Relaxed structures: C2/m Sc2Si2O7(110) on I-42d AgAlS2(101)

4 cells of Sc2Si2O7(110) on 3 of AgAlS2(101), with [1-12] along [11-1]; the film is strained by +4.8% and −3.3% in the plane and −0.5% along its normal. The learned potential PET-MAD placed the film on the substrate, for up to three pairs of terminations. DFT then relaxed up to 6 Å on each side of the interface, with the rest of the substrate held and the rest of the film rigid, and the same atoms of each slab alone.

The interface (24 Ag, 24 Al, 112 O, 48 S, 32 Sc and 32 Si atoms), relaxed in r2SCAN+rVV10:
272
Lattice="-2.8537 5.8781 0 -14.2687 -5.8781 0 0 0 53.76" pbc="T T F"
S -12.265 -3.302 7.185
S -9.411 2.576 7.185
S -3.704 2.576 7.185
Ag -14.07 -4.724 7.662
Ag -11.216 1.154 7.662
Ag -5.509 1.154 7.662
Ag -13.97 -1.991 8.443
Ag -8.263 -1.991 8.443
Ag -5.409 3.887 8.443
S -12.967 0.287 8.991
S -7.259 0.287 8.991
S -1.552 0.287 8.991
Al -11.491 -3.77 9.203
Al -8.637 2.108 9.203
Al -2.93 2.108 9.203
S -15.969 -1.994 9.929
S -10.261 -1.994 9.929
S -7.407 3.885 9.929
Al -11.41 -0.16 10.581
Al -5.703 -0.16 10.581
Al -2.849 5.718 10.581
S -12.834 -4.343 10.967
S -9.981 1.535 10.967
S -4.273 1.535 10.967
Ag -14.29 -2.425 11.804
Ag -8.582 -2.425 11.804
Ag -5.729 3.453 11.804
S -12.59 -0.619 12.439
S -6.883 -0.619 12.439
S -4.029 5.259 12.439
Ag -11.415 -4.681 13.063
Ag -8.561 1.197 13.063
Ag -2.854 1.197 13.063
S -15.696 -2.743 13.906
S -9.988 -2.743 13.906
S -7.134 3.135 13.906
Al -11.415 -1.049 14.31
Al -5.707 -1.049 14.31
Al -2.854 4.829 14.31
S -13.094 -5.112 14.934
S -10.24 0.767 14.934
S -4.532 0.767 14.934
Al -14.269 -3.296 15.557
Al -8.561 -3.296 15.557
Al -5.707 2.582 15.557
S -12.842 -1.602 15.961
S -7.134 -1.602 15.961
S -4.281 4.276 15.961
Ag -14.269 0.336 16.805
Ag -8.561 0.336 16.805
Ag -2.854 0.336 16.805
S -9.736 -3.726 17.429
S -6.883 2.152 17.429
S -1.175 2.152 17.429
Ag -11.415 -1.91 18.052
Ag -5.707 -1.91 18.052
Ag -2.854 3.968 18.052
S -15.696 0.028 18.896
S -9.988 0.028 18.896
S -4.281 0.028 18.896
Al -14.269 -4.156 19.3
Al -11.415 1.722 19.3
Al -5.707 1.722 19.3
S -13.094 -2.341 19.924
S -7.386 -2.341 19.924
S -4.532 3.538 19.924
Al -14.269 -0.525 20.547
Al -8.561 -0.525 20.547
Al -2.854 -0.525 20.547
S -12.911 1.212 20.925
S -7.137 1.185 20.975
S -1.443 1.18 20.999
Ag -11.627 -2.816 21.945
Ag -8.605 3.111 21.892
Ag -2.967 3.101 21.926
S -9.692 -1.192 22.332
S -15.455 -0.927 22.38
S -4.121 -0.859 22.411
Ag -11.575 0.39 22.848
Ag -5.713 1.062 23.142
Ag -14.571 -5.215 23.257
S -10.143 2.29 23.77
S -13.065 -3.241 23.996
S -4.414 3.08 24.106
Al -8.463 -1.707 24.153
Al -14.181 -1.269 24.198
Al -3.169 -1.23 24.416
S -7.226 -0.032 24.919
S -12.94 0.4 25.055
S -2.077 0.689 25.234
Al -11.373 -3.675 25.417
Al -8.712 1.551 25.364
S -10.237 -1.765 25.553
Al -2.787 2.84 25.634
S -7.642 3.534 25.594
S -15.833 -1.148 25.668
O -9.375 0.955 26.958
O -11.747 -4.054 27.129
O -2.757 2.767 27.433
O -7.892 -2.687 27.639
O -12.946 -1.717 27.551
O -3.938 -0.538 27.565
O -5.794 1.583 27.6
Sc -14.174 -0.252 27.67
Sc -9.159 -1.25 27.805
Sc -6.834 3.216 27.946
O -3.906 5.121 27.859
Sc -2.261 0.74 28.004
Si -12.095 -2.874 28.235
Si -9.932 1.926 28.171
Si -5.046 0.384 28.348
Si -2.831 4.098 28.438
O -10.7 -2.248 28.853
O -15.682 -1.048 28.854
O -8.54 2.39 28.931
O -6.083 -0.607 29.117
O -10.859 0.946 29.111
O -12.934 -3.669 29.366
O -3.93 0.99 29.37
O -13.47 0.418 29.586
O -1.306 1.722 29.687
O -8.603 -0.862 29.766
O -6.186 3.411 29.866
O -3.426 3.57 29.851
Si -12.026 0.789 30.286
Si -14.183 -3.716 30.426
Si -7.103 -0.654 30.397
Si -4.819 3.724 30.695
Sc -15.138 -0.422 30.841
Sc -10.167 -1.864 30.865
Sc -8.018 2.582 30.919
O -9.141 -3.679 31.139
Sc -3.042 1.234 31.06
O -14.154 -2.248 31.189
O -11.589 -0.474 31.239
O -6.983 0.771 31.191
O -6.643 -1.931 31.313
O -2.024 -0.645 31.289
O -13.705 -4.945 31.401
O -4.438 2.579 31.797
O -11.465 -2.852 32.398
O -8.873 -1.145 32.396
O -4.358 0.071 32.405
O -13.845 0.334 32.365
O -9.334 1.546 32.384
O -1.64 1.818 32.416
O -6.78 3.274 32.402
O -2.187 4.48 32.396
Sc -7.918 -2.94 32.831
Sc -12.912 -1.471 32.831
Sc -0.784 -0.001 32.831
Sc -5.778 1.468 32.831
Si -11.01 -4.165 33.256
Si -3.876 -1.226 33.256
Si -8.87 0.243 33.256
Si -1.736 3.182 33.256
O -9.6 -3.758 33.995
O -14.594 -2.289 33.995
O -2.465 -0.819 33.995
O -7.459 0.65 33.995
O -12.107 -4.516 34.39
O -4.972 -1.577 34.39
O -9.966 -0.108 34.39
O -2.832 2.831 34.39
O -7.484 -2.337 34.778
O -12.478 -0.868 34.778
O -0.349 0.602 34.778
O -5.343 2.071 34.778
Si -13.208 -4.868 35.519
Si -6.074 -1.929 35.519
Si -11.068 -0.459 35.519
Si -3.934 2.479 35.519
Sc -9.168 -3.153 35.943
Sc -14.162 -1.683 35.943
Sc -2.034 -0.214 35.943
Sc -7.028 1.256 35.943
O -13.225 -3.482 36.389
O -10.579 -1.756 36.385
O -6.091 -0.543 36.389
O -15.573 -0.286 36.385
O -11.085 0.926 36.389
O -3.444 1.183 36.385
O -8.438 2.653 36.385
O -3.951 3.865 36.389
O -7.863 -2.422 37.445
O -12.857 -0.952 37.445
O -0.729 0.517 37.445
O -5.723 1.987 37.445
O -10.511 -4.151 37.453
O -15.505 -2.682 37.453
O -3.376 -1.212 37.453
O -8.37 0.257 37.453
Sc -11.92 -2.752 37.894
Sc -4.786 0.187 37.894
Sc -9.78 1.656 37.894
Sc -2.645 4.596 37.894
Si -15.012 -3.977 38.318
Si -7.878 -1.038 38.318
Si -12.872 0.431 38.318
Si -5.738 3.37 38.318
O -13.602 -3.57 39.058
O -6.467 -0.631 39.058
O -11.461 0.839 39.058
O -4.327 3.778 39.058
O -8.974 -1.389 39.452
O -13.968 0.08 39.452
O -1.84 1.55 39.452
O -6.834 3.019 39.452
O -11.486 -2.149 39.84
O -16.48 -0.68 39.84
O -4.351 0.79 39.84
O -9.345 2.259 39.84
Si -10.076 -1.741 40.581
Si -15.07 -0.271 40.581
Si -2.942 1.198 40.581
Si -7.936 2.668 40.581
Sc -13.17 -2.965 41.005
Sc -6.036 -0.025 41.005
Sc -11.03 1.444 41.005
Sc -3.896 4.383 41.005
O -9.587 -3.037 41.447
O -14.581 -1.567 41.447
O -2.452 -0.098 41.447
O -7.446 1.372 41.447
O -12.233 -4.764 41.452
O -5.099 -1.825 41.452
O -10.093 -0.355 41.452
O -2.959 2.584 41.452
O -14.515 -3.973 42.414
O -7.381 -1.034 42.414
O -12.375 0.436 42.414
O -5.241 3.375 42.414
O -11.93 -2.255 42.579
O -4.796 0.684 42.579
O -9.79 2.154 42.579
O -2.656 5.093 42.579
Sc -10.911 -4.051 42.929
Sc -3.777 -1.111 42.929
Sc -8.771 0.358 42.929
Sc -1.636 3.297 42.929
Si -14.076 -5.228 43.362
Si -6.942 -2.289 43.362
Si -11.936 -0.82 43.362
Si -4.801 2.119 43.362
O -12.627 -4.875 44.047
O -5.492 -1.935 44.047
O -10.486 -0.466 44.047
O -3.352 2.473 44.047
O -8.066 -2.397 44.517
O -13.06 -0.928 44.517
O -0.932 0.542 44.517
O -5.926 2.011 44.517
O -10.385 -3.674 44.919
O -15.379 -2.204 44.919
O -3.251 -0.735 44.919
O -8.245 0.735 44.919
Si -9.02 -3.061 45.68
Si -14.014 -1.592 45.68
Si -1.886 -0.122 45.68
Si -6.88 1.347 45.68
Sc -12.055 -4.382 45.896
Sc -4.921 -1.443 45.896
Sc -9.915 0.027 45.896
Sc -2.78 2.966 45.896
O -13.226 -2.839 46.346
O -6.091 0.1 46.346
O -11.085 1.57 46.346
O -3.951 4.509 46.346
O -9.532 -1.808 46.572
O -14.526 -0.339 46.572
O -2.398 1.131 46.572
O -7.392 2.6 46.572

The strained slab of C2/m Sc2Si2O7(110) alone (112 O, 32 Sc and 32 Si atoms), relaxed in r2SCAN+rVV10:
176
Lattice="-2.8537 5.8781 0 -14.2687 -5.8781 0 0 0 33.6" pbc="T T F"
O -11.547 -4.104 7.151
O -4.414 -1.165 7.151
O -9.407 0.304 7.15
O -2.273 3.244 7.151
O -7.864 -3.087 7.389
O -12.858 -1.617 7.388
O -0.73 -0.148 7.388
O -5.724 1.322 7.388
Sc -9.034 -1.535 7.815
Sc -14.028 -0.065 7.815
Sc -1.9 1.405 7.815
Sc -6.894 2.874 7.816
Si -12.063 -2.86 8.049
Si -4.928 0.08 8.049
Si -9.922 1.548 8.049
Si -2.788 4.488 8.049
O -10.7 -2.236 8.803
O -15.694 -0.766 8.803
O -3.566 0.704 8.803
O -8.56 2.174 8.803
O -13.005 -3.536 9.214
O -5.871 -0.597 9.213
O -10.865 0.873 9.214
O -3.73 3.812 9.214
O -8.458 -1.044 9.667
O -13.453 0.426 9.666
O -1.324 1.896 9.666
O -6.318 3.365 9.667
Si -14.145 -3.628 10.355
Si -7.011 -0.688 10.354
Si -12.005 0.781 10.354
Si -4.871 3.72 10.354
Sc -10.181 -1.863 10.792
Sc -15.175 -0.393 10.792
Sc -3.047 1.077 10.792
Sc -8.041 2.546 10.792
O -9.159 -3.663 11.137
O -14.153 -2.194 11.137
O -2.025 -0.724 11.137
O -7.019 0.746 11.137
O -13.718 -4.883 11.311
O -6.583 -1.944 11.31
O -11.577 -0.474 11.311
O -4.443 2.465 11.311
O -11.489 -2.881 12.264
O -8.872 -1.15 12.278
O -4.355 0.058 12.264
O -13.866 0.319 12.278
O -9.349 1.527 12.264
O -1.738 1.789 12.278
O -6.732 3.258 12.278
O -2.215 4.466 12.264
Sc -7.924 -2.949 12.713
Sc -12.918 -1.48 12.713
Sc -0.79 -0.01 12.713
Sc -5.784 1.459 12.713
Si -11.017 -4.174 13.137
Si -3.882 -1.235 13.137
Si -8.876 0.234 13.137
Si -1.742 3.173 13.137
O -9.606 -3.767 13.877
O -14.6 -2.297 13.877
O -2.471 -0.828 13.877
O -7.466 0.642 13.877
O -12.113 -4.525 14.271
O -4.979 -1.586 14.271
O -9.973 -0.117 14.271
O -2.838 2.822 14.271
O -7.49 -2.346 14.659
O -12.484 -0.877 14.659
O -0.356 0.593 14.659
O -5.35 2.062 14.659
Si -13.215 -4.877 15.4
Si -6.08 -1.938 15.4
Si -11.074 -0.468 15.4
Si -3.94 2.471 15.4
Sc -9.175 -3.162 15.824
Sc -14.169 -1.692 15.824
Sc -2.04 -0.223 15.824
Sc -7.034 1.247 15.824
O -13.232 -3.491 16.27
O -10.585 -1.764 16.265
O -6.097 -0.552 16.27
O -15.579 -0.295 16.265
O -11.091 0.917 16.27
O -3.451 1.175 16.265
O -8.445 2.644 16.265
O -3.957 3.856 16.27
O -10.517 -4.16 17.334
O -15.511 -2.69 17.334
O -7.87 -2.431 17.326
O -3.383 -1.221 17.334
O -12.864 -0.961 17.326
O -8.377 0.249 17.334
O -0.735 0.508 17.326
O -5.729 1.978 17.326
Sc -11.927 -2.761 17.775
Sc -4.792 0.178 17.775
Sc -9.786 1.648 17.775
Sc -2.652 4.587 17.775
Si -15.019 -3.986 18.199
Si -7.884 -1.047 18.199
Si -12.878 0.423 18.199
Si -5.744 3.362 18.199
O -13.608 -3.579 18.939
O -6.474 -0.64 18.939
O -11.468 0.83 18.939
O -4.333 3.769 18.939
O -8.981 -1.398 19.334
O -13.975 0.072 19.334
O -1.846 1.541 19.334
O -6.84 3.011 19.334
O -11.492 -2.158 19.721
O -16.486 -0.689 19.721
O -4.358 0.781 19.721
O -9.352 2.251 19.721
Si -10.082 -1.75 20.462
Si -15.077 -0.28 20.462
Si -2.948 1.189 20.462
Si -7.942 2.659 20.462
Sc -13.177 -2.973 20.886
Sc -6.042 -0.034 20.886
Sc -11.036 1.435 20.886
Sc -3.902 4.374 20.886
O -12.24 -4.772 21.333
O -9.593 -3.046 21.328
O -5.105 -1.833 21.333
O -14.587 -1.576 21.328
O -10.1 -0.364 21.333
O -2.459 -0.107 21.328
O -7.453 1.363 21.328
O -2.965 2.575 21.333
O -14.522 -3.982 22.295
O -7.387 -1.042 22.295
O -12.381 0.427 22.295
O -5.247 3.366 22.295
O -11.937 -2.264 22.46
O -4.802 0.675 22.46
O -9.796 2.145 22.46
O -2.662 5.084 22.46
Sc -10.917 -4.059 22.81
Sc -3.783 -1.12 22.81
Sc -8.777 0.349 22.81
Sc -1.643 3.288 22.81
Si -14.083 -5.237 23.243
Si -6.948 -2.298 23.243
Si -11.942 -0.829 23.243
Si -4.808 2.11 23.243
O -12.633 -4.883 23.928
O -5.498 -1.944 23.928
O -10.493 -0.475 23.928
O -3.358 2.464 23.928
O -8.073 -2.406 24.398
O -13.067 -0.937 24.398
O -0.938 0.533 24.398
O -5.932 2.002 24.398
O -10.392 -3.683 24.8
O -15.386 -2.213 24.8
O -3.257 -0.744 24.8
O -8.252 0.726 24.8
Si -9.027 -3.07 25.561
Si -14.021 -1.601 25.561
Si -1.892 -0.131 25.561
Si -6.887 1.338 25.561
Sc -12.061 -4.391 25.777
Sc -4.927 -1.452 25.777
Sc -9.921 0.018 25.777
Sc -2.787 2.957 25.777
O -13.232 -2.848 26.227
O -6.098 0.091 26.227
O -11.092 1.561 26.227
O -3.958 4.5 26.227
O -9.539 -1.817 26.453
O -14.533 -0.348 26.453
O -2.404 1.122 26.453
O -7.398 2.591 26.453

The interface (24 Ag, 24 Al, 112 O, 48 S, 32 Sc and 32 Si atoms), relaxed in r2SCAN+rVV10:
272
Lattice="-2.8537 5.8781 0 -14.2687 -5.8781 0 0 0 53.76" pbc="T T F"
S -12.908 0.353 6.98
S -7.201 0.353 6.98
S -1.493 0.353 6.98
S -15.891 -1.905 7.781
S -10.184 -1.905 7.781
S -7.33 3.973 7.781
Al -11.052 -3.907 7.995
Al -8.199 1.971 7.995
Al -2.491 1.971 7.995
Al -11.438 -0.205 8.53
Al -5.731 -0.205 8.53
Al -2.877 5.673 8.53
S -12.953 -4.277 9.051
S -10.099 1.601 9.051
S -4.392 1.601 9.051
Ag -14.404 -2.293 9.791
Ag -8.697 -2.293 9.791
Ag -5.843 3.585 9.791
S -12.578 -0.624 10.459
S -6.87 -0.624 10.459
S -4.016 5.254 10.459
Ag -11.41 -4.684 11.039
Ag -8.556 1.194 11.039
Ag -2.849 1.194 11.039
S -15.696 -2.743 11.929
S -9.988 -2.743 11.929
S -7.134 3.135 11.929
Al -11.415 -1.049 12.332
Al -5.707 -1.049 12.332
Al -2.854 4.829 12.332
S -13.094 -5.112 12.956
S -10.24 0.767 12.956
S -4.532 0.767 12.956
Al -14.269 -3.296 13.58
Al -8.561 -3.296 13.58
Al -5.707 2.582 13.58
S -12.842 -1.602 13.984
S -7.134 -1.602 13.984
S -4.281 4.276 13.984
Ag -14.269 0.336 14.827
Ag -8.561 0.336 14.827
Ag -2.854 0.336 14.827
S -9.736 -3.726 15.451
S -6.883 2.152 15.451
S -1.175 2.152 15.451
Ag -11.415 -1.91 16.075
Ag -5.707 -1.91 16.075
Ag -2.854 3.968 16.075
S -15.696 0.028 16.918
S -9.988 0.028 16.918
S -4.281 0.028 16.918
Al -14.269 -4.156 17.322
Al -11.415 1.722 17.322
Al -5.707 1.722 17.322
S -13.094 -2.341 17.946
S -7.386 -2.341 17.946
S -4.532 3.538 17.946
Al -14.269 -0.525 18.57
Al -8.561 -0.525 18.57
Al -2.854 -0.525 18.57
S -12.842 1.169 18.973
S -7.134 1.169 18.973
S -1.427 1.169 18.973
Ag -11.415 -2.771 19.817
Ag -8.561 3.107 19.817
Ag -2.854 3.107 19.817
S -15.444 -0.955 20.441
S -9.736 -0.955 20.441
S -4.029 -0.955 20.441
Ag -14.201 -4.969 21.007
Ag -11.496 0.805 21.12
Ag -5.757 0.805 21.08
S -12.87 -3.017 21.941
S -4.288 2.731 21.881
S -10.016 2.757 21.889
Al -8.576 -1.423 22.313
Al -14.314 -1.329 22.348
Al -5.698 4.435 22.303
S -1.617 0.394 22.846
S -7.407 0.395 22.957
S -13.146 0.469 23.047
Al -2.839 2.176 23.537
Al -11.457 -3.538 23.63
Al -8.69 2.155 23.616
S -10.085 -1.784 23.946
S -15.948 -1.745 23.869
S -7.197 3.879 23.939
Ag -5.381 0.28 24.355
Ag -14.244 -5.356 24.752
Ag -11.806 -0.013 25.104
Ag -5.514 2.942 25.343
Ag -14.304 -2.494 25.436
S -9.748 1.504 25.427
S -3.524 1.508 25.518
S -12.375 -3.895 25.624
Ag -8.457 -2.441 25.588
O -12.093 -0.702 27.383
O -14.398 -5.26 27.453
O -7.079 -2.052 27.477
O -15.464 -2.676 27.638
O -5.323 2.231 27.601
O -10.285 -4.011 27.764
O -3.458 -1.146 27.808
O -8.318 0.36 27.879
Sc -11.681 -2.632 27.978
Sc -9.529 1.875 28.03
Sc -4.603 0.43 28.114
Sc -2.439 4.716 28.13
Si -14.724 -3.942 28.35
Si -12.497 0.527 28.381
Si -7.565 -0.9 28.494
Si -5.55 3.52 28.524
O -13.316 -3.362 29.026
O -11.11 1.046 29.122
O -4.08 4.055 29.116
O -6.186 -0.32 29.216
O -13.528 -0.133 29.476
O -8.511 -1.655 29.592
O -1.392 1.391 29.566
O -6.33 2.927 29.808
O -11.149 -2.051 29.916
O -16.115 -0.595 29.941
O -3.992 0.939 29.96
O -8.981 2.412 29.968
Si -14.665 -0.226 30.633
Si -9.725 -1.703 30.665
Si -2.561 1.264 30.677
Si -7.606 2.75 30.772
Sc -12.829 -2.866 31.051
Sc -10.7 1.562 31.085
Sc -3.589 4.482 31.125
Sc -5.735 0.116 31.157
O -11.835 -4.676 31.424
O -9.716 -0.265 31.451
O -2.571 2.692 31.472
O -9.306 -2.973 31.613
O -4.779 -1.694 31.557
O -14.251 -1.496 31.571
O -2.139 -0.011 31.609
O -7.158 1.476 31.699
O -14.172 -3.878 32.581
O -11.567 -2.142 32.581
O -7.058 -0.93 32.606
O -16.543 -0.673 32.589
O -12.038 0.532 32.59
O -4.4 0.807 32.596
O -9.426 2.272 32.589
O -4.895 3.478 32.594
Sc -10.61 -3.943 33.035
Sc -15.604 -2.474 33.035
Sc -3.475 -1.004 33.035
Sc -8.469 0.465 33.035
Si -13.702 -5.169 33.46
Si -6.567 -2.229 33.46
Si -11.561 -0.76 33.46
Si -4.427 2.179 33.46
O -12.291 -4.761 34.199
O -5.157 -1.822 34.199
O -10.151 -0.353 34.199
O -3.016 2.586 34.199
O -7.664 -2.581 34.594
O -12.658 -1.111 34.594
O -0.529 0.358 34.594
O -5.523 1.828 34.594
O -10.175 -3.341 34.981
O -15.169 -1.871 34.981
O -3.041 -0.402 34.981
O -8.035 1.068 34.981
Si -8.765 -2.932 35.723
Si -13.76 -1.463 35.723
Si -1.631 0.007 35.723
Si -6.625 1.476 35.723
Sc -11.86 -4.156 36.146
Sc -4.725 -1.217 36.146
Sc -9.719 0.252 36.146
Sc -2.585 3.192 36.146
O -13.27 -2.759 36.588
O -8.782 -1.547 36.593
O -13.777 -0.077 36.593
O -6.136 0.18 36.588
O -1.648 1.393 36.593
O -11.13 1.65 36.588
O -6.642 2.862 36.593
O -3.995 4.589 36.588
O -10.555 -3.425 37.648
O -15.549 -1.956 37.648
O -3.42 -0.486 37.648
O -8.414 0.983 37.648
O -13.202 -5.154 37.657
O -6.068 -2.215 37.657
O -11.062 -0.746 37.657
O -3.927 2.193 37.657
Sc -14.612 -3.755 38.097
Sc -7.477 -0.816 38.097
Sc -12.471 0.653 38.097
Sc -5.337 3.592 38.097
Si -10.569 -2.041 38.522
Si -15.564 -0.572 38.522
Si -3.435 0.898 38.522
Si -8.429 2.367 38.522
O -9.159 -1.634 39.261
O -14.153 -0.164 39.261
O -2.025 1.305 39.261
O -7.018 2.775 39.261
O -11.666 -2.392 39.656
O -16.66 -0.923 39.656
O -4.532 0.547 39.656
O -9.525 2.016 39.656
O -14.177 -3.152 40.043
O -7.043 -0.213 40.043
O -12.037 1.256 40.043
O -4.903 4.195 40.043
Si -12.768 -2.744 40.785
Si -5.633 0.195 40.785
Si -10.627 1.665 40.785
Si -3.493 4.604 40.785
Sc -8.727 -1.029 41.208
Sc -13.722 0.441 41.208
Sc -1.593 1.91 41.208
Sc -6.587 3.38 41.208
O -12.278 -4.04 41.65
O -7.791 -2.828 41.655
O -12.785 -1.358 41.655
O -5.144 -1.101 41.65
O -0.656 0.111 41.655
O -10.138 0.368 41.65
O -5.65 1.581 41.655
O -3.003 3.308 41.65
O -10.072 -2.037 42.617
O -15.067 -0.567 42.617
O -2.938 0.902 42.617
O -7.932 2.372 42.617
O -14.622 -3.258 42.782
O -7.487 -0.319 42.782
O -12.482 1.151 42.782
O -5.347 4.09 42.782
Sc -13.602 -5.054 43.133
Sc -6.468 -2.115 43.133
Sc -11.462 -0.645 43.133
Sc -4.328 2.294 43.133
Si -9.633 -3.292 43.566
Si -14.627 -1.823 43.566
Si -2.499 -0.353 43.566
Si -7.493 1.116 43.566
O -8.184 -2.939 44.25
O -13.178 -1.469 44.25
O -1.049 0 44.25
O -6.043 1.47 44.25
O -10.758 -3.401 44.721
O -15.752 -1.931 44.721
O -3.623 -0.461 44.721
O -8.617 1.008 44.721
O -13.077 -4.677 45.123
O -5.943 -1.738 45.123
O -10.937 -0.268 45.123
O -3.802 2.671 45.123
Si -11.712 -4.064 45.884
Si -4.578 -1.125 45.884
Si -9.572 0.344 45.884
Si -2.437 3.283 45.884
Sc -7.612 -2.446 46.099
Sc -12.606 -0.976 46.099
Sc -0.478 0.493 46.099
Sc -5.472 1.962 46.099
O -8.783 -0.903 46.55
O -13.777 0.566 46.55
O -1.649 2.036 46.55
O -6.643 3.505 46.55
O -12.224 -2.811 46.776
O -5.089 0.127 46.776
O -10.083 1.597 46.776
O -2.949 4.536 46.776
